ZrRuGa (P-62m)

This crystal was derived from ScRuGa (P-62m; itself a constructed crystal) by replacing Sc by Zr.

Structure relaxed by r2SCAN in our DFT code. Relaxed separately: the hybrid HSE06 (our DFT code) and PBEsol (our DFT code).

Computing times, on virtual CPUs of a shared AMD EPYC server
Method | k-points | One run
r2SCAN (our DFT code) | 5×5×10 | 61 s on 1 CPU
r2SCAN (VASP) | 5×5×10 | not given
PBEsol (our DFT code) | 5×5×10 | 35 s on 1 CPU
MS0 (VASP) | 5×5×10 | not given
r2SCAN+SOC (our DFT code) | 5×5×10 | 2 min on 1 CPU
HSE06 (our DFT code) | 5×5×10 | 73 s on 6 CPUs
HISS (our DFT code) | 5×5×10 | 64 s on 6 CPUs
PBEsol+DMFT (w2dynamics) | 12×6×6 | not given
One run is the wall time to compute the 9-atom cell from scratch, at fixed geometry with those k-points, plus any analysis of its bands, orbitals and charges, which differs between methods. DMFT's k-points and times are for primitive cells, which can have fewer atoms, and one run covers its bands and all the iterations of its loop.

The resistivity is only the part that phonons cause in a perfect, ordered crystal, by the Boltzmann equation with harmonic phonons and no thermal expansion. In tests, half of 74 compounds measured 1.1 to 2 times r2SCAN's value, or 1.2 to 2.1 times PBEsol's, in part from their defects. A quarter measured more, carbides often several times as much, and a few about a third less than was computed. The mean over directions is the inverse of the mean conductivity, and is near a polycrystal's value. HSE06 tends to make a metal's bands too wide and its moments too large, so a GGA is often nearer to measurement.

The crystal is hexagonal (P-62m). Its primitive cell in POSCAR format:
ZrRuGa
1.0
7.0726 0 0
-3.5363 6.125 0
0 0 3.4196
Zr Ga Ru
3 3 3
Direct
0 0.5963 0
0.5963 0 0
0.4037 0.4037 0
0 0 0
0.6667 0.3333 0.5
0.3333 0.6667 0.5
0 0.2573 0.5
0.2573 0 0.5
0.7427 0.7427 0.5

At 0 K, PBEsol finds no imaginary vibration in a supercell of 144 atoms.

Property | Method and value
Formation energy (eV/atom) | r2SCAN gives −0.715, HSE06 gives −0.801, PBEsol gives −0.652
Volume per atom (Å³) | r2SCAN gives 16.46, HSE06 gives 16.32, PBEsol gives 16.13
Resistivity from phonons at 300 K (mean over directions), in μΩ cm | PBEsol gives 70.9
Bulk modulus (GPa) | PBEsol gives 184

It has no band gap in r2SCAN, and the states at the Fermi level are mainly Zr d and Ru d. It has none in HSE06 or HISS either. Dynamical mean-field theory (PBEsol+DMFT in w2dynamics; U = 4.7 eV and J = 0.62 eV on Ru d) describes the paramagnet at 600 K. Such results depend on U and J. The paramagnet is a Fermi liquid. It has a mass enhancement of 1.1 and no large unscreened d moment.